Relaxed structures from a DFT study of these cases:
- the reaction [C2H5O]* + MoO2Cl2 → Cl* + [C2H5O]MoO2Cl at a full inhibitor layer of ethanol (bound by EtOH + OH* → C2H5O* + H2O; 5.4 per nm²), less one molecule per cell, on amorphous Al2O3 with 7.2 OH per nm²
- MoO2Cl2 adsorbed on a full inhibitor layer of ethanol (bound by EtOH + OH* → C2H5O* + H2O; 5.4 per nm²), less one molecule per cell, on amorphous Al2O3 with 7.2 OH per nm²
- the reaction O-H* + MoO2Cl2 → O-MoO2Cl* + HCl at a full inhibitor layer of ethanol (bound by EtOH + OH* → C2H5O* + H2O; 5.4 per nm²) on amorphous Al2O3 with 7.2 OH per nm²
- the reaction O-H* + MoO2Cl2 → O-MoO2Cl* + HCl at a full inhibitor layer of ethanol (bound by EtOH + OH* → C2H5O* + H2O; 5.4 per nm²), less one molecule per cell, on amorphous Al2O3 with 7.2 OH per nm²
- the reaction [C2H5O]* + MoO2Cl2 → Cl* + [C2H5O]MoO2Cl at a full inhibitor layer of ethanol (bound by EtOH + OH* → C2H5O* + H2O; 5.4 per nm²) on amorphous Al2O3 with 7.2 OH per nm²
- MoO2Cl2 adsorbed on a full inhibitor layer of ethanol (bound by EtOH + OH* → C2H5O* + H2O; 5.4 per nm²) on amorphous Al2O3 with 7.2 OH per nm²

They can include metastable forms and reference structures, such as a clean host or a free molecule. Learned potentials proposed many of the starting structures, and made any amorphous part.

A slab (Al36C12Cl2H38MoO63), relaxed in r2SCAN+rVV10 with the first 52 atoms held:
152
Lattice="10.3634 0 0 -0.0736 10.699 0 0 0 30" pbc="T T F"
H 0.559 4.656 6
H 9.607 0.713 6.199
H 5.632 10.403 6.731
O 0.467 5.129 6.829
O 9.748 10.666 6.761
H 9.216 6.821 7.071
O 5.081 10.394 7.52
H 5.85 3.325 7.611
H 1.074 0.032 7.696
O 8.667 6.339 7.703
O 9.895 2.857 7.856
O 7.309 9.059 7.923
O 7.394 1.112 8.008
O 5.21 2.731 8.013
O 2.407 3.369 8.13
Al 9.449 4.684 8.081
Al 1.776 5.05 8.104
O 2.843 6.349 8.106
Al 8.641 10.293 8.097
O 1.708 0.529 8.281
Al 1.059 2.227 8.485
Al 5.694 1.061 8.626
O 7.882 4.029 8.639
O 9.609 8.793 8.656
Al 8.473 2.212 8.85
Al 5.698 9.097 8.78
Al 8.071 7.672 8.858
O 3.776 9.044 9.201
Al 3.864 3.176 9.336
O 0.419 4.942 9.326
O 9.387 0.712 9.424
Al 3.141 7.388 9.432
O 4.031 1.361 9.509
O 6.329 7.542 9.528
Al 2.936 10.63 9.5
O 5.972 10.427 9.972
Al 6.879 4.149 10.114
O 0.801 2.328 10.245
O 5.134 4.168 10.174
Al 10.305 8.272 10.16
O 1.593 7.613 10.329
O 9.011 7.104 10.36
O 7.605 2.534 10.503
O 2.728 4.054 10.619
Al 0.226 0.58 10.739
O 4.096 6.629 10.674
Al 0.954 4.024 10.781
O 1.936 10.629 10.955
O 7.274 5.504 11.122
Al 5.875 6.843 11.183
O 9.971 9.604 11.252
Al 4.009 4.947 11.604
Al 5.887 10.107 11.636
Al 8.895 5.927 11.7
O 10.087 4.576 11.965
Al 7.997 1.82 12.098
Al 1.992 7.284 12.081
O 9.713 1.3 12.201
O 6.376 8.448 12.205
O 4.386 10.532 12.485
O 6.862 0.546 12.594
O 2.488 5.652 12.574
O 5.227 5.969 12.62
O 0.287 7.445 12.675
Al 2.553 10.401 12.708
O 4.473 3.583 12.775
Al 10.105 9.156 12.902
O 2.734 8.529 13.08
O 7.559 3.122 13.162
O 2.288 1.465 13.32
O 8.64 5.945 13.508
O 0.891 10.258 13.531
Al 0.359 1.25 13.726
Al 3.495 2.564 13.795
Al 5.98 3.349 13.791
Al 9.744 4.379 13.854
Al 7.084 8.526 13.895
Al 5.376 0.239 14.006
O 8.83 8.62 13.957
O 0.155 2.896 14.336
Al 2.283 5.43 14.296
Al 5.125 6.181 14.318
Al 9.947 7.081 14.448
O 5.036 1.9 14.486
O 0.595 5.571 14.584
O 6.494 7.151 14.789
O 6.602 9.995 14.811
O 2.878 3.855 14.895
O 6.004 4.734 14.916
O 3.49 6.647 14.89
O 3.758 10.017 14.87
O 9.441 0.823 14.978
Al 2.81 8.395 14.98
Al 7.629 5.622 15.056
O 0.953 8.122 15.213
O 8.636 4.177 15.356
Al 8.081 0.007 15.726
Al 9.251 2.529 15.749
H 3.487 10.538 15.655
O 8.84 6.746 15.887
H 0.642 8.692 15.929
H 1.889 2.557 16.195
C 2.37 3.529 16.241
O 7.604 1.672 16.263
H 1.584 4.252 16.46
H 6.39 3.188 16.89
H 2.256 6.531 16.869
O 2.9 8.506 16.896
O 2.927 0.541 17.018
H 5.698 1.575 16.981
H 4.197 2.763 17.023
O 8.429 9.601 16.973
C 6.606 2.152 17.164
O 10.137 2.494 17.244
C 3.49 3.558 17.236
H 4.018 4.51 17.22
C 9.226 6.507 17.237
H 9.936 5.675 17.265
C 2.536 7.301 17.591
H 9.717 7.405 17.615
H 7.505 5.285 17.698
H -0.034 9.472 17.778
H 4.551 6.577 17.896
Cl 5.549 9.472 17.856
H 9.63 0.329 17.991
H 7.291 7.036 17.996
C 9.355 9.95 17.985
C 7.993 6.202 18.056
H 3.09 3.387 18.239
H 0.72 4.051 18.218
H 1.644 7.495 18.192
Mo 3.482 10.31 18.301
C 10.316 3.273 18.382
C 3.647 6.778 18.475
C 6.997 2.047 18.618
H 9.403 3.828 18.646
H 7.898 2.619 18.829
H 7.169 1.008 18.897
H 3.324 5.856 18.961
H 8.245 6.031 19.105
H 6.184 2.431 19.238
H 1.297 1.877 19.323
H 3.909 7.484 19.264
O 4.102 0.797 19.366
H 8.816 8.417 19.425
C 8.87 9.504 19.353
H 7.872 9.896 19.546
C 0.386 2.428 19.567
H 9.979 1.702 19.832
Cl 1.935 9.47 19.756
H 9.538 9.866 20.136
H 0.585 3.055 20.439

A slab (Al36C12Cl2H38MoO63), relaxed in r2SCAN+rVV10 with the first 52 atoms held:
152
Lattice="10.3634 0 0 -0.0736 10.699 0 0 0 30" pbc="T T F"
H 0.559 4.656 6
H 9.607 0.713 6.199
H 5.632 10.403 6.731
O 0.467 5.129 6.829
O 9.748 10.666 6.761
H 9.216 6.821 7.071
O 5.081 10.394 7.52
H 5.85 3.325 7.611
H 1.074 0.032 7.696
O 8.667 6.339 7.703
O 9.895 2.857 7.856
O 7.309 9.059 7.923
O 7.394 1.112 8.008
O 5.21 2.731 8.013
O 2.407 3.369 8.13
Al 9.449 4.684 8.081
Al 1.776 5.05 8.104
O 2.843 6.349 8.106
Al 8.641 10.293 8.097
O 1.708 0.529 8.281
Al 1.059 2.227 8.485
Al 5.694 1.061 8.626
O 7.882 4.029 8.639
O 9.609 8.793 8.656
Al 8.473 2.212 8.85
Al 5.698 9.097 8.78
Al 8.071 7.672 8.858
O 3.776 9.044 9.201
Al 3.864 3.176 9.336
O 0.419 4.942 9.326
O 9.387 0.712 9.424
Al 3.141 7.388 9.432
O 4.031 1.361 9.509
O 6.329 7.542 9.528
Al 2.936 10.63 9.5
O 5.972 10.427 9.972
Al 6.879 4.149 10.114
O 0.801 2.328 10.245
O 5.134 4.168 10.174
Al 10.305 8.272 10.16
O 1.593 7.613 10.329
O 9.011 7.104 10.36
O 7.605 2.534 10.503
O 2.728 4.054 10.619
Al 0.226 0.58 10.739
O 4.096 6.629 10.674
Al 0.954 4.024 10.781
O 1.936 10.629 10.955
O 7.274 5.504 11.122
Al 5.875 6.843 11.183
O 9.971 9.604 11.252
Al 4.009 4.947 11.604
Al 5.89 10.108 11.637
Al 8.891 5.926 11.705
O 10.091 4.581 11.97
Al 7.995 1.825 12.103
Al 1.996 7.278 12.069
O 9.707 1.289 12.209
O 6.388 8.452 12.207
O 4.391 10.543 12.484
O 6.86 0.554 12.595
O 2.476 5.642 12.559
O 5.23 5.967 12.613
O 0.311 7.462 12.699
Al 2.558 10.415 12.719
O 4.457 3.598 12.793
Al 10.1 9.164 12.898
O 2.765 8.524 13.04
O 7.55 3.128 13.163
O 2.272 1.476 13.318
O 8.652 5.964 13.511
O 0.891 10.249 13.55
Al 0.326 1.231 13.752
Al 3.481 2.568 13.809
Al 5.975 3.357 13.802
Al 9.747 4.395 13.866
Al 7.1 8.543 13.902
Al 5.386 0.264 14
O 8.849 8.625 13.973
O 0.125 2.885 14.341
Al 2.282 5.41 14.279
Al 5.136 6.176 14.308
O 5.029 1.913 14.487
Al 9.979 7.106 14.473
O 0.605 5.583 14.599
O 3.486 6.623 14.849
O 6.492 7.163 14.781
O 6.583 10 14.808
O 3.663 10.065 14.819
O 2.87 3.854 14.922
O 6.012 4.744 14.921
Al 2.858 8.372 14.894
O 9.377 0.807 14.998
Al 7.637 5.65 15.059
O 1.04 8.132 15.277
O 8.643 4.208 15.355
H 3.303 10.586 15.561
Al 9.211 2.535 15.737
Al 7.987 0.061 15.812
H 0.741 8.884 15.815
O 8.848 6.787 15.885
O 7.556 1.767 16.251
H 1.493 3.014 16.25
C 2.374 3.648 16.298
H 2.057 4.632 16.656
H 3.717 2.075 16.828
O 3.356 8.339 16.812
H 5.692 2.192 16.932
H 6.865 3.488 17.089
H 1.914 6.886 17.076
O 8.201 9.681 17.112
Cl 1.89 0.005 17.213
C 6.713 2.413 17.212
C 3.437 3.069 17.172
H 4.325 3.695 17.205
H 4.191 5.786 17.154
O 5.12 10.637 17.151
O 10.062 2.494 17.251
C 9.133 6.617 17.271
H 9.827 5.78 17.391
H 7.347 5.451 17.612
C 2.755 7.3 17.636
H 9.601 7.53 17.642
H 7.161 7.21 17.88
C 3.745 6.237 18.039
C 7.833 6.358 17.999
H 0.589 4.133 18.131
H 9.974 9.474 18.148
Mo 3.976 9.831 18.086
H 3.041 2.951 18.183
C 9 9.975 18.246
H 9.305 0.346 18.294
C 10.209 3.342 18.344
H 2.31 7.777 18.523
C 6.968 1.999 18.64
H 9.272 3.879 18.569
H 3.222 5.46 18.6
H 4.537 6.636 18.668
H 6.785 0.936 18.77
H 7.989 2.216 18.946
H 7.998 6.181 19.064
O 4.801 8.729 19.066
H 6.283 2.542 19.296
H 1.215 2.025 19.361
C 8.349 9.516 19.536
C 0.304 2.584 19.578
H 8.248 8.432 19.568
H 7.35 9.936 19.655
Cl 3.617 0.589 19.829
H 9.913 1.865 19.903
H 0.499 3.273 20.404
H 8.958 9.826 20.39

A slab (Al36C12Cl2H38MoO63), relaxed in r2SCAN+rVV10 with the first 52 atoms held:
152
Lattice="10.3634 0 0 -0.0736 10.699 0 0 0 30" pbc="T T F"
H 0.559 4.656 6
H 9.607 0.713 6.199
H 5.632 10.403 6.731
O 0.467 5.129 6.829
O 9.748 10.666 6.761
H 9.216 6.821 7.071
O 5.081 10.394 7.52
H 5.85 3.325 7.611
H 1.074 0.032 7.696
O 8.667 6.339 7.703
O 9.895 2.857 7.856
O 7.309 9.059 7.923
O 7.394 1.112 8.008
O 5.21 2.731 8.013
O 2.407 3.369 8.13
Al 9.449 4.684 8.081
Al 1.776 5.05 8.104
O 2.843 6.349 8.106
Al 8.641 10.293 8.097
O 1.708 0.529 8.281
Al 1.059 2.227 8.485
Al 5.694 1.061 8.626
O 7.882 4.029 8.639
O 9.609 8.793 8.656
Al 8.473 2.212 8.85
Al 5.698 9.097 8.78
Al 8.071 7.672 8.858
O 3.776 9.044 9.201
Al 3.864 3.176 9.336
O 0.419 4.942 9.326
O 9.387 0.712 9.424
Al 3.141 7.388 9.432
O 4.031 1.361 9.509
O 6.329 7.542 9.528
Al 2.936 10.63 9.5
O 5.972 10.427 9.972
Al 6.879 4.149 10.114
O 0.801 2.328 10.245
O 5.134 4.168 10.174
Al 10.305 8.272 10.16
O 1.593 7.613 10.329
O 9.011 7.104 10.36
O 7.605 2.534 10.503
O 2.728 4.054 10.619
Al 0.226 0.58 10.739
O 4.096 6.629 10.674
Al 0.954 4.024 10.781
O 1.936 10.629 10.955
O 7.274 5.504 11.122
Al 5.875 6.843 11.183
O 9.971 9.604 11.252
Al 4.009 4.947 11.604
Al 5.886 10.114 11.64
Al 8.893 5.925 11.702
O 10.092 4.58 11.968
Al 7.997 1.824 12.103
Al 1.995 7.276 12.07
O 9.712 1.295 12.209
O 6.383 8.452 12.204
O 4.384 10.538 12.497
O 6.857 0.558 12.59
O 2.481 5.643 12.563
O 5.23 5.966 12.613
O 0.305 7.457 12.686
Al 2.551 10.415 12.708
O 4.456 3.594 12.803
Al 10.104 9.161 12.896
O 2.753 8.528 13.047
O 7.554 3.127 13.163
O 2.284 1.467 13.336
O 8.653 5.959 13.508
O 0.89 10.253 13.543
Al 0.341 1.243 13.75
Al 3.487 2.565 13.83
Al 5.979 3.345 13.807
Al 9.753 4.393 13.863
Al 7.1 8.536 13.895
Al 5.367 0.242 14.021
O 8.849 8.622 13.965
O 0.149 2.897 14.343
Al 2.292 5.408 14.284
Al 5.141 6.172 14.309
O 5.031 1.901 14.502
Al 9.97 7.102 14.46
O 0.612 5.591 14.592
O 6.496 7.159 14.781
O 6.603 10 14.793
O 2.881 3.855 14.94
O 6.018 4.739 14.919
O 3.495 6.627 14.854
Al 2.844 8.37 14.901
O 3.722 10.018 14.878
O 9.408 0.823 15.002
Al 7.64 5.642 15.059
O 1.011 8.147 15.254
O 8.65 4.204 15.356
H 3.394 10.531 15.654
Al 8.012 0.055 15.777
Al 9.236 2.545 15.752
H 0.685 8.893 15.779
O 8.85 6.776 15.881
O 7.565 1.75 16.242
H 1.84 2.676 16.317
C 2.365 3.627 16.307
H 1.607 4.394 16.476
O 3.173 8.296 16.849
H 5.664 1.926 16.94
H 1.934 6.653 16.906
H 6.646 3.379 17.063
O 8.314 9.676 17.059
C 6.652 2.294 17.201
H 4.126 4.534 17.173
C 9.194 6.574 17.249
O 5.394 10.3 17.229
Cl 2.385 0.302 17.314
O 10.098 2.525 17.257
H 4.064 2.768 17.287
C 3.47 3.676 17.322
H 9.884 5.727 17.321
C 2.642 7.149 17.569
H 9.693 7.474 17.607
H 7.424 5.417 17.683
H 10.283 9.51 17.659
H 3.478 6.482 17.783
H 9.643 0.366 17.978
C 7.933 6.323 18.041
H 7.258 7.176 17.959
C 9.343 9.992 17.977
Mo 4.208 9.518 18.119
H 0.611 4.125 18.221
H 3.028 3.737 18.32
C 10.236 3.319 18.389
C 6.987 1.925 18.626
H 9.296 3.841 18.636
H 6.99 0.842 18.747
H 1.146 8.281 18.654
C 1.93 7.55 18.845
O 4.97 8.162 18.794
H 7.959 2.31 18.924
H 8.153 6.152 19.097
H 6.228 2.338 19.295
H 1.469 6.662 19.285
H 1.265 1.989 19.363
H 8.84 8.46 19.429
C 9.002 9.538 19.382
C 0.332 2.508 19.59
H 2.611 7.947 19.604
H 8.089 10.021 19.735
H 9.953 1.755 19.86
H 9.812 9.795 20.069
Cl 3.968 10.696 20.076
H 0.49 3.159 20.454

A slab (Al36C12H38O61), relaxed in r2SCAN+rVV10 with the first 52 atoms held:
147
Lattice="10.3634 0 0 -0.0736 10.699 0 0 0 27.5" pbc="T T F"
H 0.559 4.656 6
H 9.607 0.713 6.199
H 5.632 10.403 6.731
O 0.467 5.129 6.829
O 9.748 10.666 6.761
H 9.216 6.821 7.071
O 5.081 10.394 7.52
H 5.85 3.325 7.611
H 1.074 0.032 7.696
O 8.667 6.339 7.703
O 9.895 2.857 7.856
O 7.309 9.059 7.923
O 7.394 1.112 8.008
O 5.21 2.731 8.013
O 2.407 3.369 8.13
Al 9.449 4.684 8.081
Al 1.776 5.05 8.104
O 2.843 6.349 8.106
Al 8.641 10.293 8.097
O 1.708 0.529 8.281
Al 1.059 2.227 8.485
Al 5.694 1.061 8.626
O 7.882 4.029 8.639
O 9.609 8.793 8.656
Al 8.473 2.212 8.85
Al 5.698 9.097 8.78
Al 8.071 7.672 8.858
O 3.776 9.044 9.201
Al 3.864 3.176 9.336
O 0.419 4.942 9.326
O 9.387 0.712 9.424
Al 3.141 7.388 9.432
O 4.031 1.361 9.509
O 6.329 7.542 9.528
Al 2.936 10.63 9.5
O 5.972 10.427 9.972
Al 6.879 4.149 10.114
O 0.801 2.328 10.245
O 5.134 4.168 10.174
Al 10.305 8.272 10.16
O 1.593 7.613 10.329
O 9.011 7.104 10.36
O 7.605 2.534 10.503
O 2.728 4.054 10.619
Al 0.226 0.58 10.739
O 4.096 6.629 10.674
Al 0.954 4.024 10.781
O 1.936 10.629 10.955
O 7.274 5.504 11.122
Al 5.875 6.843 11.183
O 9.971 9.604 11.252
Al 4.009 4.947 11.604
Al 5.878 10.114 11.638
Al 8.896 5.927 11.7
O 10.087 4.574 11.963
Al 8.001 1.817 12.097
Al 2.003 7.272 12.083
O 9.714 1.296 12.201
O 6.37 8.456 12.209
O 4.379 10.563 12.48
O 6.866 0.545 12.597
O 2.492 5.639 12.596
O 5.227 5.972 12.62
O 0.3 7.436 12.675
Al 2.55 10.419 12.685
O 4.495 3.58 12.752
Al 10.114 9.147 12.903
O 2.748 8.544 13.057
O 7.582 3.125 13.164
O 2.282 1.476 13.297
O 8.646 5.943 13.507
O 0.899 10.256 13.534
Al 0.356 1.243 13.727
Al 3.515 2.553 13.759
Al 5.996 3.355 13.785
Al 9.737 4.373 13.85
Al 7.091 8.533 13.898
Al 5.388 0.246 14.013
O 8.839 8.608 13.953
O 0.14 2.884 14.339
Al 2.283 5.404 14.33
Al 5.125 6.178 14.321
O 5.055 1.918 14.473
Al 9.964 7.069 14.451
O 0.592 5.541 14.597
O 6.498 7.152 14.785
O 6.622 9.997 14.827
O 2.905 3.817 14.905
O 6.012 4.734 14.915
O 3.491 6.619 14.894
Al 2.845 8.391 14.926
O 3.893 10.031 14.866
O 9.42 0.813 14.975
Al 7.631 5.634 15.052
O 0.983 8.081 15.192
O 8.634 4.187 15.362
Al 8.065 0.02 15.749
Al 9.217 2.523 15.716
H 3.894 10.099 15.841
O 8.845 6.758 15.89
H 0.73 8.642 15.937
O 7.544 1.703 16.222
H 3 2.285 16.292
C 2.614 3.311 16.255
H 1.535 3.255 16.371
O 3.05 8.736 16.666
H 5.627 2.08 16.852
H 4.357 4.24 17.118
O 8.387 9.681 17.064
C 6.651 2.213 17.214
O 10.094 2.456 17.221
C 9.229 6.499 17.236
H 6.829 3.291 17.286
C 3.282 4.171 17.293
H 2.865 5.179 17.297
H 9.866 5.612 17.259
H 9.801 7.351 17.606
H 0.006 9.32 17.554
H 7.405 5.445 17.711
H 1.871 7.368 17.675
H 9.904 0.265 17.843
C 2.819 7.927 17.782
H 3.617 7.174 17.879
C 9.502 9.919 17.896
H 7.362 7.202 18.022
C 7.983 6.306 18.072
H 0.469 4.105 18.214
H 3.112 3.738 18.281
C 10.166 3.239 18.37
H 6.613 0.479 18.499
C 6.835 1.546 18.558
H 9.182 3.662 18.636
H 7.862 1.661 18.907
C 2.772 8.771 19.041
H 1.993 9.531 18.956
H 8.235 6.1 19.115
H 3.728 9.278 19.187
H 1.306 1.998 19.284
H 6.163 2 19.291
C 9.207 9.54 19.335
H 8.914 8.492 19.413
C 0.339 2.437 19.544
H 8.39 10.145 19.731
H 10.027 1.621 19.806
H 2.566 8.158 19.921
H 10.088 9.697 19.962
H 0.47 3.073 20.423

A slab (Al36C12H38O61), relaxed in r2SCAN+rVV10 with the first 52 atoms held:
147
Lattice="10.3634 0 0 -0.0736 10.699 0 0 0 27.5" pbc="T T F"
H 0.559 4.656 6
H 9.607 0.713 6.199
H 5.632 10.403 6.731
O 0.467 5.129 6.829
O 9.748 10.666 6.761
H 9.216 6.821 7.071
O 5.081 10.394 7.52
H 5.85 3.325 7.611
H 1.074 0.032 7.696
O 8.667 6.339 7.703
O 9.895 2.857 7.856
O 7.309 9.059 7.923
O 7.394 1.112 8.008
O 5.21 2.731 8.013
O 2.407 3.369 8.13
Al 9.449 4.684 8.081
Al 1.776 5.05 8.104
O 2.843 6.349 8.106
Al 8.641 10.293 8.097
O 1.708 0.529 8.281
Al 1.059 2.227 8.485
Al 5.694 1.061 8.626
O 7.882 4.029 8.639
O 9.609 8.793 8.656
Al 8.473 2.212 8.85
Al 5.698 9.097 8.78
Al 8.071 7.672 8.858
O 3.776 9.044 9.201
Al 3.864 3.176 9.336
O 0.419 4.942 9.326
O 9.387 0.712 9.424
Al 3.141 7.388 9.432
O 4.031 1.361 9.509
O 6.329 7.542 9.528
Al 2.936 10.63 9.5
O 5.972 10.427 9.972
Al 6.879 4.149 10.114
O 0.801 2.328 10.245
O 5.134 4.168 10.174
Al 10.305 8.272 10.16
O 1.593 7.613 10.329
O 9.011 7.104 10.36
O 7.605 2.534 10.503
O 2.728 4.054 10.619
Al 0.226 0.58 10.739
O 4.096 6.629 10.674
Al 0.954 4.024 10.781
O 1.936 10.629 10.955
O 7.274 5.504 11.122
Al 5.875 6.843 11.183
O 9.971 9.604 11.252
Al 4.009 4.947 11.604
Al 5.877 10.115 11.641
Al 8.896 5.924 11.698
O 10.083 4.569 11.96
Al 8 1.817 12.098
Al 2.002 7.289 12.078
O 9.717 1.301 12.201
O 6.369 8.454 12.209
O 4.384 10.564 12.498
O 6.871 0.541 12.601
O 2.485 5.654 12.568
O 5.234 5.962 12.617
O 0.299 7.444 12.671
Al 2.555 10.424 12.686
O 4.454 3.592 12.804
Al 10.113 9.152 12.903
O 2.756 8.551 13.058
O 7.564 3.123 13.161
O 2.294 1.474 13.337
O 8.643 5.941 13.505
O 0.905 10.257 13.52
Al 0.37 1.243 13.723
Al 3.5 2.563 13.848
Al 5.984 3.354 13.794
Al 9.741 4.372 13.847
Al 7.091 8.528 13.897
Al 5.398 0.244 14.027
O 8.84 8.611 13.957
O 0.148 2.885 14.335
Al 2.283 5.424 14.292
Al 5.131 6.171 14.316
Al 9.963 7.071 14.443
O 5.063 1.913 14.501
O 0.592 5.547 14.572
O 6.503 7.146 14.784
O 6.637 9.994 14.833
O 6.015 4.732 14.926
O 3.495 6.618 14.873
Al 2.854 8.388 14.928
O 3.914 10.011 14.901
O 9.451 0.802 14.967
O 2.887 3.866 14.953
Al 7.636 5.625 15.055
O 0.987 8.08 15.181
O 8.639 4.174 15.359
Al 9.238 2.511 15.716
Al 8.035 10.688 15.741
O 8.855 6.746 15.888
H 3.939 10.07 15.874
H 0.748 8.599 15.96
O 7.605 1.665 16.24
C 2.416 3.771 16.345
H 1.5 3.184 16.352
H 2.171 4.792 16.66
O 3.047 8.659 16.685
H 5.695 1.951 16.885
H 3.658 2.149 17.01
O 8.444 9.643 17.047
C 6.706 2.138 17.239
O 10.129 2.439 17.216
C 3.469 3.198 17.245
H 4.403 3.757 17.17
H 9.888 5.57 17.223
C 9.266 6.468 17.223
H 6.83 3.225 17.303
H 4.595 6.558 17.406
H 2.118 6.942 17.374
H 0.08 9.32 17.507
H 9.864 7.307 17.584
H 7.44 5.435 17.736
C 2.808 7.736 17.709
H 9.946 0.248 17.816
C 9.567 9.895 17.866
C 8.038 6.288 18.086
H 7.425 7.19 18.051
H 0.512 4.059 18.249
C 4.098 7.106 18.21
H 3.111 3.247 18.276
C 10.194 3.199 18.38
H 6.759 0.41 18.527
H 2.303 8.243 18.545
C 6.926 1.487 18.585
H 9.214 3.635 18.636
H 4.784 7.881 18.56
H 7.945 1.655 18.936
H 3.905 6.413 19.034
H 8.31 6.077 19.122
H 1.29 1.906 19.298
H 6.232 1.908 19.317
C 9.308 9.499 19.307
H 9.035 8.446 19.384
C 0.334 2.371 19.551
H 8.491 10.087 19.727
H 9.998 1.573 19.803
H 10.202 9.669 19.913
H 0.474 2.998 20.436

A slab (Al36C12Cl2H38MoO63), relaxed in r2SCAN+rVV10 with the first 52 atoms held:
152
Lattice="10.3634 0 0 -0.0736 10.699 0 0 0 30" pbc="T T F"
H 0.559 4.656 6
H 9.607 0.713 6.199
H 5.632 10.403 6.731
O 0.467 5.129 6.829
O 9.748 10.666 6.761
H 9.216 6.821 7.071
O 5.081 10.394 7.52
H 5.85 3.325 7.611
H 1.074 0.032 7.696
O 8.667 6.339 7.703
O 9.895 2.857 7.856
O 7.309 9.059 7.923
O 7.394 1.112 8.008
O 5.21 2.731 8.013
O 2.407 3.369 8.13
Al 9.449 4.684 8.081
Al 1.776 5.05 8.104
O 2.843 6.349 8.106
Al 8.641 10.293 8.097
O 1.708 0.529 8.281
Al 1.059 2.227 8.485
Al 5.694 1.061 8.626
O 7.882 4.029 8.639
O 9.609 8.793 8.656
Al 8.473 2.212 8.85
Al 5.698 9.097 8.78
Al 8.071 7.672 8.858
O 3.776 9.044 9.201
Al 3.864 3.176 9.336
O 0.419 4.942 9.326
O 9.387 0.712 9.424
Al 3.141 7.388 9.432
O 4.031 1.361 9.509
O 6.329 7.542 9.528
Al 2.936 10.63 9.5
O 5.972 10.427 9.972
Al 6.879 4.149 10.114
O 0.801 2.328 10.245
O 5.134 4.168 10.174
Al 10.305 8.272 10.16
O 1.593 7.613 10.329
O 9.011 7.104 10.36
O 7.605 2.534 10.503
O 2.728 4.054 10.619
Al 0.226 0.58 10.739
O 4.096 6.629 10.674
Al 0.954 4.024 10.781
O 1.936 10.629 10.955
O 7.274 5.504 11.122
Al 5.875 6.843 11.183
O 9.971 9.604 11.252
Al 4.009 4.947 11.604
Al 8.894 5.926 11.695
Al 5.906 10.139 11.681
O 10.086 4.571 11.962
Al 8.045 1.805 12.083
Al 1.981 7.273 12.07
O 9.778 1.329 12.204
O 6.35 8.435 12.205
O 7.058 0.456 12.512
O 2.473 5.641 12.559
O 5.219 5.951 12.61
O 0.283 7.441 12.658
Al 2.536 10.407 12.667
O 4.408 10.514 12.658
O 4.467 3.568 12.799
Al 10.087 9.153 12.896
O 2.733 8.531 13.069
O 7.575 3.094 13.165
O 2.316 1.43 13.339
O 8.637 5.938 13.498
O 0.892 10.24 13.534
Al 0.364 1.24 13.753
Al 3.505 2.544 13.835
Al 5.994 3.294 13.803
Al 9.741 4.366 13.841
Al 7.084 8.542 13.881
O 8.832 8.594 13.953
Al 5.218 0.118 14.296
Al 2.265 5.375 14.271
Al 5.13 6.145 14.306
O 0.188 2.898 14.35
Al 9.926 7.069 14.433
O 5.032 1.863 14.51
O 0.589 5.569 14.573
O 6.483 7.145 14.762
O 6.633 10.004 14.831
O 2.896 3.849 14.932
O 6.017 4.708 14.91
O 3.473 6.575 14.877
Al 2.785 8.278 14.909
O 9.396 0.838 14.968
Al 7.626 5.618 15.042
O 0.938 8.105 15.193
O 3.921 9.715 15.202
O 8.655 4.187 15.341
H 2.766 0.064 15.721
Al 9.277 2.547 15.743
H 0.621 8.832 15.747
Al 8.037 0.085 15.798
O 8.824 6.751 15.883
O 7.653 1.774 16.347
C 2.523 3.827 16.359
Cl 1.866 0.635 16.498
H 1.645 3.196 16.459
H 2.23 4.851 16.614
O 2.89 8.342 16.827
O 5.214 0.41 16.917
H 3.978 2.375 16.961
H 4.54 4.05 17.061
O 8.377 9.696 17.066
O 10.165 2.531 17.247
C 3.682 3.393 17.203
H 9.864 5.589 17.224
C 9.221 6.474 17.222
H 1.645 6.769 17.17
H 5.978 2.505 17.261
Mo 4.409 9.613 17.285
C 7.037 2.41 17.472
H 7.457 3.419 17.53
O 5.666 8.539 17.529
H 9.787 7.328 17.594
H -0.027 9.354 17.622
H 7.388 5.43 17.686
H 4.042 6.104 17.758
C 2.319 7.399 17.753
H 9.819 0.262 17.984
C 9.442 9.907 17.962
C 7.991 6.261 18.073
H 7.379 7.162 18.077
H 0.631 4.153 18.213
H 3.388 3.415 18.254
C -0.011 3.274 18.406
C 3.358 6.568 18.469
H 1.712 7.967 18.465
H 6.858 0.675 18.736
C 7.258 1.686 18.778
H 9.4 3.683 18.784
H 8.318 1.628 19.02
H 2.854 5.777 19.031
H 1.586 2.016 19.139
H 8.263 6.001 19.099
H 3.942 7.161 19.172
H 8.862 8.382 19.388
C 9.109 9.443 19.368
Cl 3.531 10.003 19.359
C 0.646 2.442 19.497
H 6.748 2.225 19.581
H 0.004 1.614 19.803
H 8.255 9.99 19.767
H 9.964 9.611 20.03
H 0.855 3.055 20.377
